Relaxed structures from a DFT study of the reaction AsH3(g) → AsH2* + H* (dissociative adsorption; AsH2 goes to the Ge atom and H to the Sn atom) at the two atoms of one dimer (bare Ge and bare Sn) on clean Ge(001)-2×1

They can include metastable forms and reference structures, such as a clean host or a free molecule. Learned potentials proposed many of the starting structures, and made any amorphous part.

A slab (Ge111H32Sn), relaxed in r2SCAN+rVV10 with the first 64 atoms held:
144
Lattice="16.001 0 0 0 16.001 0 0 0 22.5" pbc="T T F"
H 2 0.829 6
H 6 0.829 6
H 10.001 0.829 6
H 14.001 0.829 6
H 2 3.171 6
H 6 3.171 6
H 10.001 3.171 6
H 14.001 3.171 6
H 2 4.829 6
H 6 4.829 6
H 10.001 4.829 6
H 14.001 4.829 6
H 2 7.171 6
H 6 7.171 6
H 10.001 7.171 6
H 14.001 7.171 6
H 2 8.83 6
H 6 8.83 6
H 10.001 8.83 6
H 14.001 8.83 6
H 2 11.172 6
H 6 11.172 6
H 10.001 11.172 6
H 14.001 11.172 6
H 2 12.83 6
H 6 12.83 6
H 10.001 12.83 6
H 14.001 12.83 6
H 2 15.172 6
H 6 15.172 6
H 10.001 15.172 6
H 14.001 15.172 6
Ge 2 2 7
Ge 6 2 7
Ge 10.001 2 7
Ge 14.001 2 7
Ge 2 6 7
Ge 6 6 7
Ge 10.001 6 7
Ge 14.001 6 7
Ge 2 10.001 7
Ge 6 10.001 7
Ge 10.001 10.001 7
Ge 14.001 10.001 7
Ge 2 14.001 7
Ge 6 14.001 7
Ge 10.001 14.001 7
Ge 14.001 14.001 7
Ge 0 2 8.414
Ge 4 2 8.414
Ge 8.001 2 8.414
Ge 12.001 2 8.414
Ge 0 6 8.414
Ge 4 6 8.414
Ge 8.001 6 8.414
Ge 12.001 6 8.414
Ge 0 10.001 8.414
Ge 4 10.001 8.414
Ge 8.001 10.001 8.414
Ge 12.001 10.001 8.414
Ge 0 14.001 8.414
Ge 4 14.001 8.414
Ge 8.001 14.001 8.414
Ge 12.001 14.001 8.414
Ge 4.066 0 9.823
Ge 7.99 0 9.824
Ge 12.07 0 9.822
Ge 15.991 0 9.823
Ge 4.011 3.998 9.821
Ge 7.942 4.001 9.827
Ge 12.01 4.002 9.829
Ge 15.938 3.998 9.82
Ge 4.063 8 9.82
Ge 7.988 8.001 9.823
Ge 12.064 8 9.825
Ge 15.983 8.001 9.827
Ge 4.011 12.002 9.821
Ge 7.942 12 9.827
Ge 12.01 11.999 9.829
Ge 15.938 12.003 9.82
Ge 2.036 0.001 11.143
Ge 10.039 0 11.14
Ge 1.966 3.998 11.142
Ge 2.032 8.001 11.14
Ge 10.031 8.001 11.145
Ge 1.966 12.003 11.142
Ge 9.967 4.013 11.163
Ge 9.968 11.986 11.163
Ge 6.033 0 11.328
Ge 14.037 0 11.327
Ge 5.967 3.995 11.321
Ge 13.974 3.996 11.322
Ge 6.028 8 11.323
Ge 14.028 8 11.337
Ge 5.967 12.007 11.321
Ge 13.974 12.005 11.323
Ge 2.002 2 12.534
Ge 10.004 1.999 12.538
Ge 2.001 6 12.527
Ge 2.002 10.002 12.53
Ge 2.002 14.002 12.532
Ge 10.004 14.002 12.535
Ge 10.003 6.023 12.556
Ge 10.004 9.978 12.559
Ge 6 1.999 12.787
Ge 14.004 1.998 12.787
Ge 5.991 5.994 12.773
Ge 14.004 5.988 12.786
Ge 5.992 10.007 12.772
Ge 14.004 10.013 12.784
Ge 6 14.002 12.789
Ge 14.004 14.003 12.789
Ge 11.924 1.846 14.132
Ge 3.916 1.871 14.128
Ge 0.088 2.129 14.128
Ge 8.085 2.123 14.128
Ge 0.089 5.869 14.123
Ge 8.063 5.869 14.121
Ge 3.914 6.129 14.119
Ge 11.932 6.085 14.135
Ge 3.916 9.874 14.12
Ge 11.933 9.918 14.136
Ge 0.088 10.131 14.123
Ge 8.062 10.129 14.122
Ge 0.09 13.871 14.127
Ge 8.087 13.875 14.126
Ge 3.914 14.133 14.126
Ge 11.922 14.157 14.131
Ge 0.989 -0.001 14.914
Ge 8.987 -0.001 14.923
Ge 3.017 4.001 14.911
Ge 11.011 3.965 14.885
Ge 0.991 8 14.903
Ge 3.017 12.002 14.911
Ge 11.011 12.038 14.885
Ge 8.874 7.999 14.969
Ge 3.38 0.001 15.742
Ge 0.627 4.001 15.739
Ge 8.627 3.998 15.729
Ge 3.382 8.002 15.733
Ge 0.627 11.999 15.739
Ge 8.627 12.001 15.729
Ge 11.38 0.001 15.755
Sn 11.415 8.001 16.002

A slab (Ge111H32Sn), relaxed in r2SCAN+rVV10 with the first 64 atoms held:
144
Lattice="16.001 0 0 0 16.001 0 0 0 22.5" pbc="T T F"
H 2 0.829 6
H 6 0.829 6
H 10.001 0.829 6
H 14.001 0.829 6
H 2 3.171 6
H 6 3.171 6
H 10.001 3.171 6
H 14.001 3.171 6
H 2 4.829 6
H 6 4.829 6
H 10.001 4.829 6
H 14.001 4.829 6
H 2 7.171 6
H 6 7.171 6
H 10.001 7.171 6
H 14.001 7.171 6
H 2 8.83 6
H 6 8.83 6
H 10.001 8.83 6
H 14.001 8.83 6
H 2 11.172 6
H 6 11.172 6
H 10.001 11.172 6
H 14.001 11.172 6
H 2 12.83 6
H 6 12.83 6
H 10.001 12.83 6
H 14.001 12.83 6
H 2 15.172 6
H 6 15.172 6
H 10.001 15.172 6
H 14.001 15.172 6
Ge 2 2 7
Ge 6 2 7
Ge 10.001 2 7
Ge 14.001 2 7
Ge 2 6 7
Ge 6 6 7
Ge 10.001 6 7
Ge 14.001 6 7
Ge 2 10.001 7
Ge 6 10.001 7
Ge 10.001 10.001 7
Ge 14.001 10.001 7
Ge 2 14.001 7
Ge 6 14.001 7
Ge 10.001 14.001 7
Ge 14.001 14.001 7
Ge 0 2 8.414
Ge 4 2 8.414
Ge 8.001 2 8.414
Ge 12.001 2 8.414
Ge 0 6 8.414
Ge 4 6 8.414
Ge 8.001 6 8.414
Ge 12.001 6 8.414
Ge 0 10.001 8.414
Ge 4 10.001 8.414
Ge 8.001 10.001 8.414
Ge 12.001 10.001 8.414
Ge 0 14.001 8.414
Ge 4 14.001 8.414
Ge 8.001 14.001 8.414
Ge 12.001 14.001 8.414
Ge 4.013 0 9.824
Ge 7.934 0 9.82
Ge 12.013 0 9.824
Ge 15.938 0 9.821
Ge 4.063 3.999 9.82
Ge 7.985 4 9.822
Ge 12.061 4.002 9.826
Ge 15.99 4 9.822
Ge 4.016 8 9.824
Ge 7.944 8.001 9.83
Ge 12.014 8 9.827
Ge 15.935 8.001 9.827
Ge 4.063 12.002 9.82
Ge 7.986 12.002 9.823
Ge 12.061 11.999 9.826
Ge 15.99 12.002 9.821
Ge 1.967 0.001 11.142
Ge 9.965 0 11.138
Ge 2.034 4.002 11.142
Ge 10.026 4.006 11.147
Ge 1.97 8.001 11.142
Ge 2.033 12.003 11.142
Ge 10.026 11.998 11.148
Ge 9.977 8 11.16
Ge 5.97 0 11.328
Ge 13.973 0 11.324
Ge 6.028 3.996 11.323
Ge 14.035 3.997 11.324
Ge 5.973 8.001 11.331
Ge 13.966 8 11.338
Ge 6.028 12.003 11.323
Ge 14.035 12.004 11.324
Ge 2.001 2.002 12.529
Ge 9.998 1.999 12.525
Ge 2.004 6.002 12.532
Ge 2.005 10.002 12.529
Ge 2.001 14.002 12.532
Ge 9.997 14.004 12.529
Ge 10.014 5.997 12.554
Ge 10.014 10.005 12.551
Ge 6.001 1.999 12.788
Ge 14.004 1.997 12.786
Ge 6.005 5.992 12.782
Ge 14.011 5.989 12.79
Ge 6.004 10.008 12.784
Ge 14.011 10.011 12.79
Ge 6.001 14.001 12.787
Ge 14.004 14.004 12.785
Ge 0.089 1.869 14.126
Ge 8.088 1.872 14.123
Ge 3.914 2.128 14.123
Ge 11.913 2.108 14.114
Ge 11.936 5.782 14.125
Ge 3.921 5.869 14.124
Ge 0.094 6.124 14.128
Ge 8.077 6.13 14.14
Ge 0.095 9.871 14.126
Ge 8.079 9.87 14.139
Ge 3.918 10.131 14.122
Ge 11.934 10.218 14.123
Ge 3.916 13.871 14.126
Ge 11.916 13.893 14.116
Ge 0.088 14.128 14.127
Ge 8.087 14.127 14.125
Ge 3.014 -0.001 14.911
Ge 11.006 -0.001 14.897
Ge 0.997 3.995 14.91
Ge 8.996 3.997 14.912
Ge 3.02 7.999 14.908
Ge 0.992 12 14.913
Ge 8.999 12.002 14.913
Sn 10.969 8 15.126
Ge 0.624 -0.001 15.739
Ge 8.621 0 15.737
Ge 11.384 3.944 15.74
Ge 3.386 3.999 15.739
Ge 0.63 7.998 15.738
Ge 3.383 12 15.739
Ge 11.387 12.055 15.74
Ge 8.34 8.001 15.824

A slab (Ge111H32Sn), relaxed in r2SCAN+rVV10 with the first 64 atoms held:
144
Lattice="16.001 0 0 0 16.001 0 0 0 25" pbc="T T F"
H 2 0.829 6
H 6 0.829 6
H 10.001 0.829 6
H 14.001 0.829 6
H 2 3.171 6
H 6 3.171 6
H 10.001 3.171 6
H 14.001 3.171 6
H 2 4.829 6
H 6 4.829 6
H 10.001 4.829 6
H 14.001 4.829 6
H 2 7.171 6
H 6 7.171 6
H 10.001 7.171 6
H 14.001 7.171 6
H 2 8.83 6
H 6 8.83 6
H 10.001 8.83 6
H 14.001 8.83 6
H 2 11.172 6
H 6 11.172 6
H 10.001 11.172 6
H 14.001 11.172 6
H 2 12.83 6
H 6 12.83 6
H 10.001 12.83 6
H 14.001 12.83 6
H 2 15.172 6
H 6 15.172 6
H 10.001 15.172 6
H 14.001 15.172 6
Ge 2 2 7
Ge 6 2 7
Ge 10.001 2 7
Ge 14.001 2 7
Ge 2 6 7
Ge 6 6 7
Ge 10.001 6 7
Ge 14.001 6 7
Ge 2 10.001 7
Ge 6 10.001 7
Ge 10.001 10.001 7
Ge 14.001 10.001 7
Ge 2 14.001 7
Ge 6 14.001 7
Ge 10.001 14.001 7
Ge 14.001 14.001 7
Ge 0 2 8.414
Ge 4 2 8.414
Ge 8.001 2 8.414
Ge 12.001 2 8.414
Ge 0 6 8.414
Ge 4 6 8.414
Ge 8.001 6 8.414
Ge 12.001 6 8.414
Ge 0 10.001 8.414
Ge 4 10.001 8.414
Ge 8.001 10.001 8.414
Ge 12.001 10.001 8.414
Ge 0 14.001 8.414
Ge 4 14.001 8.414
Ge 8.001 14.001 8.414
Ge 12.001 14.001 8.414
Ge 4.067 0 9.823
Ge 7.99 0 9.824
Ge 12.07 0 9.822
Ge 15.992 0 9.823
Ge 4.011 3.998 9.822
Ge 7.941 4.001 9.827
Ge 12.009 4.001 9.829
Ge 15.938 3.998 9.819
Ge 4.062 8 9.821
Ge 7.987 8.001 9.823
Ge 12.064 8 9.825
Ge 15.984 8.001 9.827
Ge 4.011 12.002 9.822
Ge 7.941 12 9.827
Ge 12.009 11.999 9.829
Ge 15.938 12.003 9.819
Ge 2.036 0.001 11.143
Ge 10.039 0 11.14
Ge 1.966 3.999 11.142
Ge 2.031 8.001 11.142
Ge 10.03 8 11.144
Ge 1.966 12.002 11.142
Ge 9.966 4.012 11.162
Ge 9.967 11.987 11.163
Ge 6.033 0 11.329
Ge 14.037 0 11.327
Ge 5.967 3.996 11.322
Ge 13.974 3.996 11.321
Ge 6.028 8.001 11.324
Ge 14.028 8 11.335
Ge 5.967 12.006 11.322
Ge 13.974 12.006 11.321
Ge 2.001 2 12.534
Ge 10.004 1.997 12.538
Ge 2 6 12.529
Ge 2.001 10.001 12.532
Ge 2.002 14.002 12.531
Ge 10.004 14.002 12.536
Ge 10.004 6.021 12.555
Ge 10.005 9.977 12.558
Ge 6.001 1.999 12.788
Ge 14.005 1.998 12.787
Ge 5.992 5.995 12.776
Ge 14.004 5.987 12.783
Ge 5.992 10.007 12.775
Ge 14.005 10.014 12.782
Ge 6.001 14.002 12.79
Ge 14.004 14.003 12.788
Ge 11.925 1.847 14.133
Ge 3.916 1.871 14.128
Ge 0.088 2.128 14.128
Ge 8.086 2.125 14.129
Ge 0.087 5.866 14.124
Ge 8.066 5.874 14.123
Ge 3.913 6.131 14.12
Ge 11.933 6.084 14.132
Ge 3.914 9.874 14.123
Ge 11.935 9.921 14.134
Ge 0.087 10.132 14.124
Ge 8.064 10.129 14.124
Ge 0.089 13.87 14.126
Ge 8.088 13.877 14.128
Ge 3.914 14.132 14.127
Ge 11.923 14.158 14.132
Ge 8.988 0.001 14.925
Ge 3.016 4.001 14.91
Ge 11.013 3.966 14.886
Ge 0.987 7.999 14.903
Ge 3.015 12.002 14.914
Ge 11.013 12.039 14.886
Ge 0.989 15.999 14.913
Ge 8.882 8.002 14.971
Ge 3.38 0.001 15.741
Ge 0.627 3.999 15.741
Ge 8.629 4 15.729
Ge 3.377 8.001 15.735
Ge 0.624 12 15.74
Ge 8.63 12.002 15.731
Ge 11.383 0.002 15.756
Sn 11.425 8.002 15.999

A slab (AsGe111H35Sn), relaxed in r2SCAN+rVV10 with the first 64 atoms held:
148
Lattice="16.001 0 0 0 16.001 0 0 0 25" pbc="T T F"
H 2 0.829 6
H 6 0.829 6
H 10.001 0.829 6
H 14.001 0.829 6
H 2 3.171 6
H 6 3.171 6
H 10.001 3.171 6
H 14.001 3.171 6
H 2 4.829 6
H 6 4.829 6
H 10.001 4.829 6
H 14.001 4.829 6
H 2 7.171 6
H 6 7.171 6
H 10.001 7.171 6
H 14.001 7.171 6
H 2 8.83 6
H 6 8.83 6
H 10.001 8.83 6
H 14.001 8.83 6
H 2 11.172 6
H 6 11.172 6
H 10.001 11.172 6
H 14.001 11.172 6
H 2 12.83 6
H 6 12.83 6
H 10.001 12.83 6
H 14.001 12.83 6
H 2 15.172 6
H 6 15.172 6
H 10.001 15.172 6
H 14.001 15.172 6
Ge 2 2 7
Ge 6 2 7
Ge 10.001 2 7
Ge 14.001 2 7
Ge 2 6 7
Ge 6 6 7
Ge 10.001 6 7
Ge 14.001 6 7
Ge 2 10.001 7
Ge 6 10.001 7
Ge 10.001 10.001 7
Ge 14.001 10.001 7
Ge 2 14.001 7
Ge 6 14.001 7
Ge 10.001 14.001 7
Ge 14.001 14.001 7
Ge 0 2 8.414
Ge 4 2 8.414
Ge 8.001 2 8.414
Ge 12.001 2 8.414
Ge 0 6 8.414
Ge 4 6 8.414
Ge 8.001 6 8.414
Ge 12.001 6 8.414
Ge 0 10.001 8.414
Ge 4 10.001 8.414
Ge 8.001 10.001 8.414
Ge 12.001 10.001 8.414
Ge 0 14.001 8.414
Ge 4 14.001 8.414
Ge 8.001 14.001 8.414
Ge 12.001 14.001 8.414
Ge 4.065 0 9.824
Ge 7.991 0 9.825
Ge 12.065 0 9.823
Ge 15.989 0 9.825
Ge 4.014 3.999 9.823
Ge 7.949 4.001 9.828
Ge 12.013 3.997 9.823
Ge 15.939 3.999 9.822
Ge 4.06 8 9.822
Ge 7.987 8.001 9.822
Ge 12.057 8 9.824
Ge 15.978 8.001 9.827
Ge 4.014 12.002 9.823
Ge 7.949 12 9.828
Ge 12.014 12.003 9.822
Ge 15.939 12.003 9.822
Ge 2.034 0.001 11.144
Ge 10.035 -0.001 11.147
Ge 1.968 4 11.144
Ge 2.027 8.002 11.139
Ge 10.026 8 11.145
Ge 1.968 12.002 11.144
Ge 9.981 4.009 11.159
Ge 9.982 11.989 11.158
Ge 6.033 0 11.329
Ge 14.032 0 11.329
Ge 5.972 3.997 11.322
Ge 13.971 3.997 11.324
Ge 6.027 8.001 11.323
Ge 14.02 8.001 11.335
Ge 5.972 12.006 11.322
Ge 13.971 12.005 11.324
Ge 1.998 2.001 12.535
Ge 10.003 1.998 12.541
Ge 1.993 6.004 12.531
Ge 9.993 6.009 12.537
Ge 1.994 9.999 12.532
Ge 9.993 9.99 12.539
Ge 1.999 14.001 12.534
Ge 10.002 13.999 12.536
Ge 6.001 2 12.788
Ge 13.996 1.999 12.79
Ge 5.999 5.996 12.777
Ge 13.981 5.99 12.787
Ge 5.999 10.006 12.775
Ge 13.982 10.011 12.786
Ge 6.002 14.002 12.79
Ge 13.995 14.003 12.792
Ge 3.915 1.872 14.127
Ge 11.916 1.85 14.142
Ge 0.083 2.125 14.127
Ge 8.084 2.127 14.133
Ge 0.075 5.861 14.12
Ge 8.097 5.875 14.081
Ge 3.914 6.123 14.115
Ge 11.902 6.094 14.135
Ge 3.914 9.882 14.115
Ge 11.902 9.91 14.136
Ge 0.074 10.137 14.119
Ge 8.095 10.127 14.081
Ge 0.084 13.872 14.128
Ge 8.087 13.876 14.13
Ge 3.915 14.133 14.127
Ge 11.913 14.155 14.139
Ge 8.988 0.002 14.929
Ge 3.012 3.999 14.914
Ge 10.994 3.969 14.883
Ge 0.954 7.999 14.907
Ge 3.012 12.007 14.913
Ge 10.996 12.036 14.885
Ge 0.985 15.999 14.916
Ge 8.769 8.002 15.142
Ge 3.376 0.002 15.74
Ge 0.622 3.998 15.738
Ge 8.616 4.016 15.712
Ge 3.351 8.003 15.703
Ge 0.621 11.999 15.738
Ge 8.615 11.987 15.713
Ge 11.379 0.002 15.758
Sn 11.41 8.002 16.027
H 5.751 8.008 16.837
As 7.242 7.992 17.134
H 7.312 6.825 18.075
H 7.33 9.123 18.118

A slab (AsGe111H35Sn), relaxed in r2SCAN+rVV10 with the first 64 atoms held:
148
Lattice="16.001 0 0 0 16.001 0 0 0 25" pbc="T T F"
H 2 0.829 6
H 6 0.829 6
H 10.001 0.829 6
H 14.001 0.829 6
H 2 3.171 6
H 6 3.171 6
H 10.001 3.171 6
H 14.001 3.171 6
H 2 4.829 6
H 6 4.829 6
H 10.001 4.829 6
H 14.001 4.829 6
H 2 7.171 6
H 6 7.171 6
H 10.001 7.171 6
H 14.001 7.171 6
H 2 8.83 6
H 6 8.83 6
H 10.001 8.83 6
H 14.001 8.83 6
H 2 11.172 6
H 6 11.172 6
H 10.001 11.172 6
H 14.001 11.172 6
H 2 12.83 6
H 6 12.83 6
H 10.001 12.83 6
H 14.001 12.83 6
H 2 15.172 6
H 6 15.172 6
H 10.001 15.172 6
H 14.001 15.172 6
Ge 2 2 7
Ge 6 2 7
Ge 10.001 2 7
Ge 14.001 2 7
Ge 2 6 7
Ge 6 6 7
Ge 10.001 6 7
Ge 14.001 6 7
Ge 2 10.001 7
Ge 6 10.001 7
Ge 10.001 10.001 7
Ge 14.001 10.001 7
Ge 2 14.001 7
Ge 6 14.001 7
Ge 10.001 14.001 7
Ge 14.001 14.001 7
Ge 0 2 8.414
Ge 4 2 8.414
Ge 8.001 2 8.414
Ge 12.001 2 8.414
Ge 0 6 8.414
Ge 4 6 8.414
Ge 8.001 6 8.414
Ge 12.001 6 8.414
Ge 0 10.001 8.414
Ge 4 10.001 8.414
Ge 8.001 10.001 8.414
Ge 12.001 10.001 8.414
Ge 0 14.001 8.414
Ge 4 14.001 8.414
Ge 8.001 14.001 8.414
Ge 12.001 14.001 8.414
Ge 4.065 0 9.824
Ge 7.99 0 9.825
Ge 12.064 0 9.824
Ge 15.988 0 9.824
Ge 4.013 3.999 9.823
Ge 7.948 4.001 9.828
Ge 12.014 3.997 9.823
Ge 15.939 3.999 9.822
Ge 4.06 8 9.822
Ge 7.987 8.001 9.822
Ge 12.058 8 9.823
Ge 15.98 8.001 9.827
Ge 4.014 12.002 9.823
Ge 7.948 12 9.828
Ge 12.014 12.003 9.822
Ge 15.939 12.003 9.822
Ge 2.033 0.001 11.144
Ge 10.034 -0.001 11.15
Ge 1.968 3.999 11.144
Ge 2.028 8.001 11.141
Ge 10.027 8 11.144
Ge 1.968 12.002 11.144
Ge 9.98 4.008 11.158
Ge 9.981 11.989 11.157
Ge 6.033 0 11.33
Ge 14.031 0 11.33
Ge 5.971 3.997 11.323
Ge 13.971 3.997 11.323
Ge 6.027 8.001 11.323
Ge 14.021 8.001 11.334
Ge 5.971 12.005 11.323
Ge 13.971 12.005 11.324
Ge 1.998 2 12.535
Ge 10 1.999 12.543
Ge 1.995 6.002 12.531
Ge 9.995 6.01 12.535
Ge 1.995 10 12.532
Ge 9.995 9.989 12.538
Ge 1.998 14.002 12.533
Ge 10 13.998 12.538
Ge 6 2.001 12.789
Ge 13.996 1.999 12.79
Ge 5.997 5.996 12.778
Ge 13.985 5.99 12.785
Ge 5.997 10.006 12.777
Ge 13.985 10.011 12.785
Ge 6 14.002 12.791
Ge 13.996 14.003 12.792
Ge 3.913 1.872 14.128
Ge 11.915 1.851 14.142
Ge 0.083 2.126 14.127
Ge 8.082 2.129 14.136
Ge 0.077 5.863 14.12
Ge 8.098 5.874 14.079
Ge 3.912 6.126 14.12
Ge 11.906 6.093 14.131
Ge 3.913 9.879 14.12
Ge 11.906 9.911 14.133
Ge 0.076 10.135 14.12
Ge 8.096 10.129 14.08
Ge 0.084 13.871 14.127
Ge 8.085 13.875 14.133
Ge 3.913 14.133 14.127
Ge 11.913 14.154 14.14
Ge 8.987 0.002 14.93
Ge 3.012 4 14.913
Ge 10.997 3.97 14.884
Ge 0.963 7.999 14.906
Ge 3.011 12.006 14.913
Ge 10.998 12.034 14.886
Ge 0.985 15.999 14.916
Ge 8.773 8.002 15.133
Ge 3.376 0.002 15.74
Ge 0.621 3.999 15.737
Ge 8.617 4.021 15.714
Ge 3.354 8.003 15.718
Ge 0.621 11.999 15.737
Ge 8.615 11.983 15.715
Ge 11.379 0.002 15.757
Sn 11.411 8.001 16.019
As 7.29 7.989 17.195
H 6.255 9.071 17.292
H 6.406 6.789 17.368
H 7.868 8.071 18.581
